Relaxed structures from a DFT study of an adlayer of IrCp on Ir(111)

They can include metastable forms and reference structures, such as a clean host or a free molecule. Learned potentials proposed many of the starting structures, and made any amorphous part.

A slab (C15H15Ir99), relaxed in rev-vdW-DF2 with the first 64 atoms held:
129
Lattice="10.9144 0 0 -5.4572 9.4522 0 0 0 30" pbc="T T F"
Ir 1.364 0.788 6
Ir 4.093 0.788 6
Ir 6.822 0.788 6
Ir 9.55 0.788 6
Ir 0 3.151 6
Ir 2.729 3.151 6
Ir 5.457 3.151 6
Ir 8.186 3.151 6
Ir -1.364 5.514 6
Ir 1.364 5.514 6
Ir 4.093 5.514 6
Ir 6.822 5.514 6
Ir -2.729 7.877 6
Ir 0 7.877 6
Ir 2.729 7.877 6
Ir 5.457 7.877 6
Ir 0 0 8.228
Ir 2.729 0 8.228
Ir 5.457 0 8.228
Ir 8.186 0 8.228
Ir -1.364 2.363 8.228
Ir 1.364 2.363 8.228
Ir 4.093 2.363 8.228
Ir 6.822 2.363 8.228
Ir -2.729 4.726 8.228
Ir 0 4.726 8.228
Ir 2.729 4.726 8.228
Ir 5.457 4.726 8.228
Ir -4.093 7.089 8.228
Ir -1.364 7.089 8.228
Ir 1.364 7.089 8.228
Ir 4.093 7.089 8.228
Ir 0 1.575 10.456
Ir 2.729 1.575 10.456
Ir 5.457 1.575 10.456
Ir 8.186 1.575 10.456
Ir -1.364 3.938 10.456
Ir 1.364 3.938 10.456
Ir 4.093 3.938 10.456
Ir 6.822 3.938 10.456
Ir -2.729 6.301 10.456
Ir 0 6.301 10.456
Ir 2.729 6.301 10.456
Ir 5.457 6.301 10.456
Ir -4.093 8.665 10.456
Ir -1.364 8.665 10.456
Ir 1.364 8.665 10.456
Ir 4.093 8.665 10.456
Ir 1.364 0.788 12.684
Ir 4.093 0.788 12.684
Ir 6.822 0.788 12.684
Ir 9.55 0.788 12.684
Ir 0 3.151 12.684
Ir 2.729 3.151 12.684
Ir 5.457 3.151 12.684
Ir 8.186 3.151 12.684
Ir -1.364 5.514 12.684
Ir 1.364 5.514 12.684
Ir 4.093 5.514 12.684
Ir 6.822 5.514 12.684
Ir -2.729 7.877 12.684
Ir 0 7.877 12.684
Ir 2.729 7.877 12.684
Ir 5.457 7.877 12.684
Ir 4.109 2.349 14.902
Ir -1.367 2.377 14.911
Ir 1.375 2.365 14.886
Ir 6.835 2.358 14.921
Ir -2.723 4.721 14.899
Ir -0.003 4.739 14.921
Ir 2.729 4.731 14.909
Ir 5.474 4.722 14.897
Ir -4.078 7.078 14.902
Ir -1.34 7.078 14.934
Ir 1.358 7.096 14.903
Ir 4.094 7.081 14.901
Ir -2.715 9.446 14.891
Ir 0 9.44 14.898
Ir 2.718 9.447 14.916
Ir 5.457 9.45 14.902
Ir 0.016 1.573 17.086
Ir 2.712 1.581 17.063
Ir 5.468 1.559 17.108
Ir 8.229 1.559 17.078
Ir 1.379 3.906 17.076
Ir 4.098 3.923 17.066
Ir 6.75 3.889 17.134
Ir -2.73 6.349 17.11
Ir 2.753 6.296 17.085
Ir 5.453 6.311 17.07
Ir -1.4 8.63 17.131
Ir -4.083 8.663 17.079
Ir 4.135 8.671 17.08
Ir -1.307 3.907 17.159
Ir 0.035 6.296 17.169
Ir 1.427 8.696 17.229
Ir 8.078 4.733 19.094
Ir -0.1 9.354 19.245
Ir 1.527 7.122 19.279
H 3.913 5.269 19.495
H 3.125 1.824 19.629
H 5.662 2.706 19.973
C 3.204 5.816 20.115
C 3.903 1.32 20.204
H 1.528 4.347 20.326
C 5.249 1.796 20.4
H -1.279 6.744 20.438
H 4.213 7.81 20.379
C 1.939 5.325 20.568
H -3.987 6.963 20.574
C 3.372 7.156 20.599
C -1.972 5.955 20.724
C -3.407 6.062 20.763
C 3.78 0.06 20.86
H -0.635 4.154 20.948
H -2.566 8.888 20.873
C -1.633 4.582 20.956
C 6.969 4.762 21.039
H 5.913 4.527 21.148
C 5.938 0.855 21.227
C 8.067 3.847 21.16
H 8.003 2.78 21.346
C 1.328 6.35 21.359
C 2.224 7.479 21.381
C -0.422 9.221 21.481
H 6.965 0.937 21.568
H 0.39 6.258 21.898
H 2.084 8.402 21.929
H -0.219 8.346 22.087

A slab (C15H15Ir99), relaxed in rev-vdW-DF2 with the first 64 atoms held:
129
Lattice="10.9144 0 0 -5.4572 9.4522 0 0 0 30" pbc="T T F"
Ir 1.364 0.788 6
Ir 4.093 0.788 6
Ir 6.822 0.788 6
Ir 9.55 0.788 6
Ir 0 3.151 6
Ir 2.729 3.151 6
Ir 5.457 3.151 6
Ir 8.186 3.151 6
Ir -1.364 5.514 6
Ir 1.364 5.514 6
Ir 4.093 5.514 6
Ir 6.822 5.514 6
Ir -2.729 7.877 6
Ir 0 7.877 6
Ir 2.729 7.877 6
Ir 5.457 7.877 6
Ir 0 0 8.228
Ir 2.729 0 8.228
Ir 5.457 0 8.228
Ir 8.186 0 8.228
Ir -1.364 2.363 8.228
Ir 1.364 2.363 8.228
Ir 4.093 2.363 8.228
Ir 6.822 2.363 8.228
Ir -2.729 4.726 8.228
Ir 0 4.726 8.228
Ir 2.729 4.726 8.228
Ir 5.457 4.726 8.228
Ir -4.093 7.089 8.228
Ir -1.364 7.089 8.228
Ir 1.364 7.089 8.228
Ir 4.093 7.089 8.228
Ir 0 1.575 10.456
Ir 2.729 1.575 10.456
Ir 5.457 1.575 10.456
Ir 8.186 1.575 10.456
Ir -1.364 3.938 10.456
Ir 1.364 3.938 10.456
Ir 4.093 3.938 10.456
Ir 6.822 3.938 10.456
Ir -2.729 6.301 10.456
Ir 0 6.301 10.456
Ir 2.729 6.301 10.456
Ir 5.457 6.301 10.456
Ir -4.093 8.665 10.456
Ir -1.364 8.665 10.456
Ir 1.364 8.665 10.456
Ir 4.093 8.665 10.456
Ir 1.364 0.788 12.684
Ir 4.093 0.788 12.684
Ir 6.822 0.788 12.684
Ir 9.55 0.788 12.684
Ir 0 3.151 12.684
Ir 2.729 3.151 12.684
Ir 5.457 3.151 12.684
Ir 8.186 3.151 12.684
Ir -1.364 5.514 12.684
Ir 1.364 5.514 12.684
Ir 4.093 5.514 12.684
Ir 6.822 5.514 12.684
Ir -2.729 7.877 12.684
Ir 0 7.877 12.684
Ir 2.729 7.877 12.684
Ir 5.457 7.877 12.684
Ir 2.721 0.002 14.896
Ir 5.475 -0.001 14.906
Ir 8.199 0.01 14.918
Ir 1.361 2.344 14.897
Ir 4.102 2.362 14.903
Ir 6.833 2.357 14.895
Ir 9.546 2.35 14.921
Ir -2.717 4.712 14.912
Ir 0.01 4.72 14.909
Ir 2.721 4.725 14.921
Ir 5.46 4.722 14.91
Ir -1.367 7.09 14.876
Ir 1.37 7.083 14.907
Ir 4.106 7.101 14.909
Ir 6.816 7.095 14.898
Ir -5.456 9.451 14.899
Ir 5.403 1.53 17.113
Ir 0.003 1.641 17.12
Ir 2.743 1.584 17.067
Ir -1.347 3.943 17.089
Ir 4.096 3.938 17.086
Ir 6.833 4.008 17.116
Ir -2.706 6.292 17.076
Ir 0.003 6.314 17.139
Ir 2.742 6.307 17.146
Ir 5.463 6.287 17.076
Ir -3.991 8.605 17.113
Ir -1.343 8.653 17.072
Ir 1.376 8.653 17.079
Ir 8.196 1.57 17.171
Ir 1.382 3.923 17.183
Ir 4.048 8.633 17.156
Ir 6.667 2.443 19.11
Ir -5.327 9.416 19.072
Ir 1.309 5.493 19.193
H 4.09 3.112 20.265
H 1.58 2.066 20.449
H 1.45 8.121 20.423
H 6.078 4.931 20.494
C 5.102 2.907 20.607
H -2.882 8.999 20.636
C 1.017 1.169 20.699
C 6.161 3.87 20.719
H -0.863 6.728 20.68
C 1.362 7.08 20.729
H -1.096 1.938 20.823
C 0.139 6.337 20.849
C -3.919 9.289 20.788
H 5.112 0.671 20.881
C -0.407 1.102 20.899
C 5.652 1.615 20.91
H 3.507 6.398 20.881
C 2.448 6.161 20.953
C 5.9 8.398 21.044
C 7.355 3.183 21.12
C 4.697 9.181 21.104
C 7.041 1.785 21.223
C 0.467 4.98 21.196
H 5.97 7.318 21.151
H 8.322 3.648 21.292
C 1.895 4.875 21.27
H 3.698 8.789 21.272
H -0.24 4.173 21.364
H 7.725 0.996 21.519
H 2.459 3.984 21.531

A slab (C15H15Ir99), relaxed in rev-vdW-DF2 with the first 64 atoms held:
129
Lattice="10.9144 0 0 -5.4572 9.4522 0 0 0 30" pbc="T T F"
Ir 1.364 0.788 6
Ir 4.093 0.788 6
Ir 6.822 0.788 6
Ir 9.55 0.788 6
Ir 0 3.151 6
Ir 2.729 3.151 6
Ir 5.457 3.151 6
Ir 8.186 3.151 6
Ir -1.364 5.514 6
Ir 1.364 5.514 6
Ir 4.093 5.514 6
Ir 6.822 5.514 6
Ir -2.729 7.877 6
Ir 0 7.877 6
Ir 2.729 7.877 6
Ir 5.457 7.877 6
Ir 0 0 8.228
Ir 2.729 0 8.228
Ir 5.457 0 8.228
Ir 8.186 0 8.228
Ir -1.364 2.363 8.228
Ir 1.364 2.363 8.228
Ir 4.093 2.363 8.228
Ir 6.822 2.363 8.228
Ir -2.729 4.726 8.228
Ir 0 4.726 8.228
Ir 2.729 4.726 8.228
Ir 5.457 4.726 8.228
Ir -4.093 7.089 8.228
Ir -1.364 7.089 8.228
Ir 1.364 7.089 8.228
Ir 4.093 7.089 8.228
Ir 0 1.575 10.456
Ir 2.729 1.575 10.456
Ir 5.457 1.575 10.456
Ir 8.186 1.575 10.456
Ir -1.364 3.938 10.456
Ir 1.364 3.938 10.456
Ir 4.093 3.938 10.456
Ir 6.822 3.938 10.456
Ir -2.729 6.301 10.456
Ir 0 6.301 10.456
Ir 2.729 6.301 10.456
Ir 5.457 6.301 10.456
Ir -4.093 8.665 10.456
Ir -1.364 8.665 10.456
Ir 1.364 8.665 10.456
Ir 4.093 8.665 10.456
Ir 1.364 0.788 12.684
Ir 4.093 0.788 12.684
Ir 6.822 0.788 12.684
Ir 9.55 0.788 12.684
Ir 0 3.151 12.684
Ir 2.729 3.151 12.684
Ir 5.457 3.151 12.684
Ir 8.186 3.151 12.684
Ir -1.364 5.514 12.684
Ir 1.364 5.514 12.684
Ir 4.093 5.514 12.684
Ir 6.822 5.514 12.684
Ir -2.729 7.877 12.684
Ir 0 7.877 12.684
Ir 2.729 7.877 12.684
Ir 5.457 7.877 12.684
Ir 2.729 0.001 14.878
Ir 8.202 0.013 14.897
Ir 10.909 0.004 14.896
Ir -1.362 2.364 14.899
Ir 1.356 2.365 14.898
Ir 4.112 2.36 14.911
Ir 6.831 2.373 14.921
Ir -0.003 4.709 14.907
Ir 2.734 4.726 14.91
Ir 5.468 4.72 14.896
Ir 8.183 4.709 14.918
Ir -4.083 7.075 14.906
Ir -1.356 7.085 14.907
Ir 1.362 7.096 14.921
Ir 4.098 7.081 14.904
Ir 0.011 9.446 14.909
Ir 0.102 1.517 17.111
Ir 8.132 1.541 17.123
Ir 2.748 1.563 17.076
Ir 5.462 1.559 17.088
Ir 1.379 3.942 17.075
Ir 4.037 3.894 17.116
Ir -2.714 6.298 17.079
Ir 0.001 6.289 17.147
Ir 2.73 6.299 17.088
Ir 5.47 6.373 17.112
Ir 4.092 8.648 17.066
Ir -4.072 8.653 17.072
Ir -1.371 8.656 17.139
Ir 6.83 3.933 17.171
Ir -1.359 3.996 17.155
Ir 1.385 8.662 17.182
Ir -1.264 2.276 19.072
Ir 5.305 4.824 19.109
Ir 0.01 7.918 19.194
H 3.409 6.685 20.277
H -2.197 6.502 20.447
H 2.889 4.042 20.526
H 3.119 9.425 20.472
H 0.343 0.374 20.617
C 4.114 5.928 20.614
H -2.155 9.206 20.646
C 9.073 0.909 20.711
C 3.841 4.524 20.736
C -1.342 7.106 20.743
C -0.425 1.126 20.779
C -1.315 8.54 20.834
C 8.421 2.176 20.918
H 7.352 2.355 20.86
H 0.325 5.599 20.938
C 5.508 6.129 20.9
H 6.034 7.08 20.857
C -0.199 2.521 21.027
C -0.003 6.634 20.981
H 0.772 3.002 21.116
C -1.478 3.171 21.104
C 5.053 3.862 21.127
C 6.086 4.856 21.214
C 0.021 8.946 21.178
H 5.819 0.514 21.325
H 5.158 2.795 21.305
H -1.638 4.231 21.271
C 0.83 7.767 21.275
H 7.119 4.681 21.498
H 1.882 7.733 21.541

A slab (C20H20Ir100), relaxed in rev-vdW-DF2 with the first 64 atoms held:
140
Lattice="10.9144 0 0 -5.4572 9.4522 0 0 0 30" pbc="T T F"
Ir 1.364 0.788 6
Ir 4.093 0.788 6
Ir 6.822 0.788 6
Ir 9.55 0.788 6
Ir 0 3.151 6
Ir 2.729 3.151 6
Ir 5.457 3.151 6
Ir 8.186 3.151 6
Ir -1.364 5.514 6
Ir 1.364 5.514 6
Ir 4.093 5.514 6
Ir 6.822 5.514 6
Ir -2.729 7.877 6
Ir 0 7.877 6
Ir 2.729 7.877 6
Ir 5.457 7.877 6
Ir 0 0 8.228
Ir 2.729 0 8.228
Ir 5.457 0 8.228
Ir 8.186 0 8.228
Ir -1.364 2.363 8.228
Ir 1.364 2.363 8.228
Ir 4.093 2.363 8.228
Ir 6.822 2.363 8.228
Ir -2.729 4.726 8.228
Ir 0 4.726 8.228
Ir 2.729 4.726 8.228
Ir 5.457 4.726 8.228
Ir -4.093 7.089 8.228
Ir -1.364 7.089 8.228
Ir 1.364 7.089 8.228
Ir 4.093 7.089 8.228
Ir 0 1.575 10.456
Ir 2.729 1.575 10.456
Ir 5.457 1.575 10.456
Ir 8.186 1.575 10.456
Ir -1.364 3.938 10.456
Ir 1.364 3.938 10.456
Ir 4.093 3.938 10.456
Ir 6.822 3.938 10.456
Ir -2.729 6.301 10.456
Ir 0 6.301 10.456
Ir 2.729 6.301 10.456
Ir 5.457 6.301 10.456
Ir -4.093 8.665 10.456
Ir -1.364 8.665 10.456
Ir 1.364 8.665 10.456
Ir 4.093 8.665 10.456
Ir 1.364 0.788 12.684
Ir 4.093 0.788 12.684
Ir 6.822 0.788 12.684
Ir 9.55 0.788 12.684
Ir 0 3.151 12.684
Ir 2.729 3.151 12.684
Ir 5.457 3.151 12.684
Ir 8.186 3.151 12.684
Ir -1.364 5.514 12.684
Ir 1.364 5.514 12.684
Ir 4.093 5.514 12.684
Ir 6.822 5.514 12.684
Ir -2.729 7.877 12.684
Ir 0 7.877 12.684
Ir 2.729 7.877 12.684
Ir 5.457 7.877 12.684
Ir 2.741 0 14.914
Ir 1.383 2.352 14.889
Ir 4.101 2.35 14.917
Ir 6.829 2.353 14.921
Ir 9.546 2.36 14.909
Ir 0.002 4.731 14.905
Ir 2.738 4.739 14.894
Ir 5.472 4.72 14.915
Ir 8.181 4.728 14.905
Ir -4.079 7.08 14.91
Ir -1.347 7.088 14.913
Ir 1.374 7.099 14.904
Ir 4.096 7.09 14.921
Ir 0.007 9.448 14.894
Ir 2.723 9.441 14.908
Ir 5.448 9.438 14.894
Ir 1.382 3.904 17.047
Ir 0.032 1.576 17.053
Ir 5.464 1.596 17.084
Ir 8.207 1.586 17.093
Ir -1.346 3.927 17.074
Ir 4.075 3.945 17.064
Ir 0.003 6.278 17.092
Ir 2.755 6.279 17.131
Ir 5.465 6.296 17.132
Ir -1.387 8.642 17.075
Ir -4.115 8.677 17.058
Ir 4.118 8.66 17.149
Ir 2.736 1.569 17.224
Ir 6.819 3.945 17.175
Ir -2.725 6.299 17.152
Ir 1.366 8.656 17.203
Ir 6.933 5.521 19.227
Ir 8.157 0.009 19.327
C 3.029 1.387 19.314
Ir 1.373 7.042 19.316
Ir -0.026 9.415 19.267
H 0.537 4.149 19.405
H 4.763 2.877 19.549
H -2.897 8.593 19.518
H -1.446 2.763 19.573
H 2.163 1.906 19.786
C 4.369 1.895 19.808
C -2.24 9.414 19.793
H 0.145 0.622 19.965
C 0.824 4.961 20.075
C 9.23 1.887 20.172
H 4.346 6.229 20.208
H 3.014 4.628 20.299
C 10.068 0.753 20.393
H -1.115 6.017 20.356
H -4.663 8.09 20.417
C 2.137 5.213 20.563
C -0.06 5.961 20.601
C 5.334 6.047 20.62
C 6.36 7.053 20.71
C 7.986 1.656 20.834
H 7.151 2.345 20.804
C 4.792 1.155 20.968
C -1.401 9.38 20.956
C 5.873 4.812 21.103
H 5.334 3.875 21.2
C -3.372 6.423 21.193
C 3.902 9.278 21.22
C 7.254 5.033 21.411
C 2.076 6.351 21.418
H -2.434 6.919 21.4
C 8.066 0.386 21.505
C 0.72 6.809 21.462
H 4.297 8.342 21.598
H 5.489 1.465 21.743
H -1.361 8.609 21.721
H 7.958 4.295 21.788
H 2.908 6.779 21.968
H 0.36 7.631 22.071
H 1.849 9.397 22.143

A slab (C20H20Ir100), relaxed in rev-vdW-DF2 with the first 64 atoms held:
140
Lattice="10.9144 0 0 -5.4572 9.4522 0 0 0 30" pbc="T T F"
Ir 1.364 0.788 6
Ir 4.093 0.788 6
Ir 6.822 0.788 6
Ir 9.55 0.788 6
Ir 0 3.151 6
Ir 2.729 3.151 6
Ir 5.457 3.151 6
Ir 8.186 3.151 6
Ir -1.364 5.514 6
Ir 1.364 5.514 6
Ir 4.093 5.514 6
Ir 6.822 5.514 6
Ir -2.729 7.877 6
Ir 0 7.877 6
Ir 2.729 7.877 6
Ir 5.457 7.877 6
Ir 0 0 8.228
Ir 2.729 0 8.228
Ir 5.457 0 8.228
Ir 8.186 0 8.228
Ir -1.364 2.363 8.228
Ir 1.364 2.363 8.228
Ir 4.093 2.363 8.228
Ir 6.822 2.363 8.228
Ir -2.729 4.726 8.228
Ir 0 4.726 8.228
Ir 2.729 4.726 8.228
Ir 5.457 4.726 8.228
Ir -4.093 7.089 8.228
Ir -1.364 7.089 8.228
Ir 1.364 7.089 8.228
Ir 4.093 7.089 8.228
Ir 0 1.575 10.456
Ir 2.729 1.575 10.456
Ir 5.457 1.575 10.456
Ir 8.186 1.575 10.456
Ir -1.364 3.938 10.456
Ir 1.364 3.938 10.456
Ir 4.093 3.938 10.456
Ir 6.822 3.938 10.456
Ir -2.729 6.301 10.456
Ir 0 6.301 10.456
Ir 2.729 6.301 10.456
Ir 5.457 6.301 10.456
Ir -4.093 8.665 10.456
Ir -1.364 8.665 10.456
Ir 1.364 8.665 10.456
Ir 4.093 8.665 10.456
Ir 1.364 0.788 12.684
Ir 4.093 0.788 12.684
Ir 6.822 0.788 12.684
Ir 9.55 0.788 12.684
Ir 0 3.151 12.684
Ir 2.729 3.151 12.684
Ir 5.457 3.151 12.684
Ir 8.186 3.151 12.684
Ir -1.364 5.514 12.684
Ir 1.364 5.514 12.684
Ir 4.093 5.514 12.684
Ir 6.822 5.514 12.684
Ir -2.729 7.877 12.684
Ir 0 7.877 12.684
Ir 2.729 7.877 12.684
Ir 5.457 7.877 12.684
Ir 0 0.005 14.918
Ir 2.738 0.004 14.919
Ir 1.37 2.341 14.92
Ir 4.091 2.349 14.918
Ir -1.356 2.352 14.918
Ir 6.827 2.354 14.916
Ir -2.728 4.731 14.903
Ir 0.009 4.726 14.895
Ir 2.729 4.727 14.891
Ir 5.466 4.729 14.906
Ir -4.088 7.084 14.918
Ir -1.346 7.094 14.909
Ir 1.369 7.097 14.901
Ir 4.086 7.093 14.905
Ir 0.005 9.449 14.894
Ir 2.731 9.445 14.897
Ir 5.463 1.6 17.071
Ir 8.195 1.596 17.069
Ir -1.337 3.944 17.061
Ir 1.373 3.914 17.057
Ir 4.075 3.946 17.058
Ir 6.828 3.945 17.126
Ir -0.003 6.275 17.101
Ir 2.758 6.268 17.121
Ir -1.394 8.639 17.092
Ir 4.136 8.635 17.088
Ir -4.09 8.666 17.063
Ir -0.006 1.572 17.247
Ir 2.749 1.569 17.25
Ir -2.717 6.286 17.163
Ir 5.466 6.284 17.172
Ir 1.372 8.65 17.179
Ir 5.5 0.045 19.241
Ir 8.165 0.036 19.241
Ir 6.838 5.551 19.219
Ir 1.372 7.081 19.276
C 3.1 1.432 19.352
C -0.365 1.45 19.354
H 4.818 2.935 19.542
H 8.824 2.948 19.554
H -2.904 8.668 19.663
H 5.66 8.696 19.669
H 0.487 2.013 19.798
H 2.245 1.983 19.804
C 4.443 1.95 19.816
C 9.204 1.962 19.82
H -0.022 4.476 19.784
C 3.248 0.026 19.885
C 10.414 0.046 19.892
H 2.657 4.442 19.909
C 0.593 5.197 20.318
C 2.017 5.18 20.388
H 6.804 3.073 20.733
C 6.788 4.141 20.92
H 4.59 4.607 20.931
C 9.491 0.002 20.983
C 4.91 1.22 20.963
C 8.738 1.222 20.961
C 5.613 4.958 20.998
C 0.128 6.375 20.985
C -1.289 9.445 20.979
H -1.945 4.634 21.117
C 7.941 4.975 21.094
C 2.443 6.341 21.108
C 6.046 6.315 21.147
H -0.907 6.667 21.078
C -3.436 6.326 21.211
H 5.418 7.195 21.219
H 3.468 6.597 21.336
H -2.834 7.216 21.357
C 1.274 7.083 21.49
H 5.635 1.535 21.71
H 8.003 1.53 21.702
H -1.184 8.663 21.729
H 3.93 8.672 21.733
H 1.26 8.002 22.069

A slab (C20H20Ir100), relaxed in rev-vdW-DF2 with the first 64 atoms held:
140
Lattice="10.9144 0 0 -5.4572 9.4522 0 0 0 30" pbc="T T F"
Ir 1.364 0.788 6
Ir 4.093 0.788 6
Ir 6.822 0.788 6
Ir 9.55 0.788 6
Ir 0 3.151 6
Ir 2.729 3.151 6
Ir 5.457 3.151 6
Ir 8.186 3.151 6
Ir -1.364 5.514 6
Ir 1.364 5.514 6
Ir 4.093 5.514 6
Ir 6.822 5.514 6
Ir -2.729 7.877 6
Ir 0 7.877 6
Ir 2.729 7.877 6
Ir 5.457 7.877 6
Ir 0 0 8.228
Ir 2.729 0 8.228
Ir 5.457 0 8.228
Ir 8.186 0 8.228
Ir -1.364 2.363 8.228
Ir 1.364 2.363 8.228
Ir 4.093 2.363 8.228
Ir 6.822 2.363 8.228
Ir -2.729 4.726 8.228
Ir 0 4.726 8.228
Ir 2.729 4.726 8.228
Ir 5.457 4.726 8.228
Ir -4.093 7.089 8.228
Ir -1.364 7.089 8.228
Ir 1.364 7.089 8.228
Ir 4.093 7.089 8.228
Ir 0 1.575 10.456
Ir 2.729 1.575 10.456
Ir 5.457 1.575 10.456
Ir 8.186 1.575 10.456
Ir -1.364 3.938 10.456
Ir 1.364 3.938 10.456
Ir 4.093 3.938 10.456
Ir 6.822 3.938 10.456
Ir -2.729 6.301 10.456
Ir 0 6.301 10.456
Ir 2.729 6.301 10.456
Ir 5.457 6.301 10.456
Ir -4.093 8.665 10.456
Ir -1.364 8.665 10.456
Ir 1.364 8.665 10.456
Ir 4.093 8.665 10.456
Ir 1.364 0.788 12.684
Ir 4.093 0.788 12.684
Ir 6.822 0.788 12.684
Ir 9.55 0.788 12.684
Ir 0 3.151 12.684
Ir 2.729 3.151 12.684
Ir 5.457 3.151 12.684
Ir 8.186 3.151 12.684
Ir -1.364 5.514 12.684
Ir 1.364 5.514 12.684
Ir 4.093 5.514 12.684
Ir 6.822 5.514 12.684
Ir -2.729 7.877 12.684
Ir 0 7.877 12.684
Ir 2.729 7.877 12.684
Ir 5.457 7.877 12.684
Ir 4.102 2.343 14.904
Ir 1.368 2.352 14.889
Ir 6.833 2.356 14.913
Ir 9.541 2.367 14.908
Ir -2.723 4.723 14.9
Ir -0.004 4.736 14.903
Ir 2.731 4.735 14.904
Ir 5.475 4.729 14.891
Ir -4.087 7.088 14.911
Ir -1.347 7.088 14.923
Ir 1.358 7.095 14.894
Ir 4.101 7.092 14.912
Ir -2.73 9.439 14.915
Ir 0.003 9.438 14.908
Ir 2.731 9.444 14.933
Ir 5.459 9.445 14.902
Ir 2.737 1.598 17.068
Ir 5.474 1.556 17.113
Ir 8.197 1.576 17.069
Ir 0.017 1.654 17.09
Ir 1.372 3.915 17.05
Ir 4.102 3.927 17.06
Ir 6.76 3.893 17.13
Ir -2.724 6.337 17.097
Ir 0.009 6.291 17.129
Ir 2.75 6.301 17.084
Ir 5.449 6.287 17.068
Ir 4.129 8.659 17.139
Ir -1.345 3.941 17.174
Ir -4.039 8.644 17.177
Ir -1.375 8.638 17.151
Ir 1.442 8.668 17.241
Ir 7.976 4.767 19.146
Ir 0.099 0.201 19.152
Ir 1.381 7.002 19.264
Ir -0.019 9.363 19.27
H 2.935 4.423 19.399
H 3.044 1.501 19.77
H 5.425 2.817 19.806
H 9.343 2.4 20.014
H -4.044 7.266 20.012
C 2.487 5.172 20.052
H 4.121 6.691 20.226
C 3.944 1.188 20.298
C 5.204 1.881 20.316
H 0.39 4.44 20.257
H -1.42 6.818 20.431
H 2.997 9.338 20.392
C 9.907 1.589 20.476
C 1.151 5.16 20.542
C -3.621 6.367 20.463
C 3.125 6.371 20.517
C 9.436 0.252 20.683
C -2.22 6.141 20.718
C 0.381 1.62 20.841
H 1.047 2.475 20.771
H 5.504 5.025 20.768
C 6.576 5.182 20.843
C -1.356 9.428 21.046
C 6.125 1.115 21.101
C -2.082 4.816 21.238
H -2.11 8.669 21.211
C 5.054 8.928 21.241
C 0.745 0.318 21.319
H 7.163 1.354 21.3
C 7.53 4.229 21.316
C 0.976 6.319 21.364
C 2.21 7.057 21.373
C -0.012 9.396 21.541
H -1.167 4.33 21.56
H 5.018 7.895 21.569
H 1.706 0.045 21.737
H 7.303 3.244 21.705
H 0.079 6.559 21.925
H 2.421 7.953 21.946
H 0.399 8.635 22.192
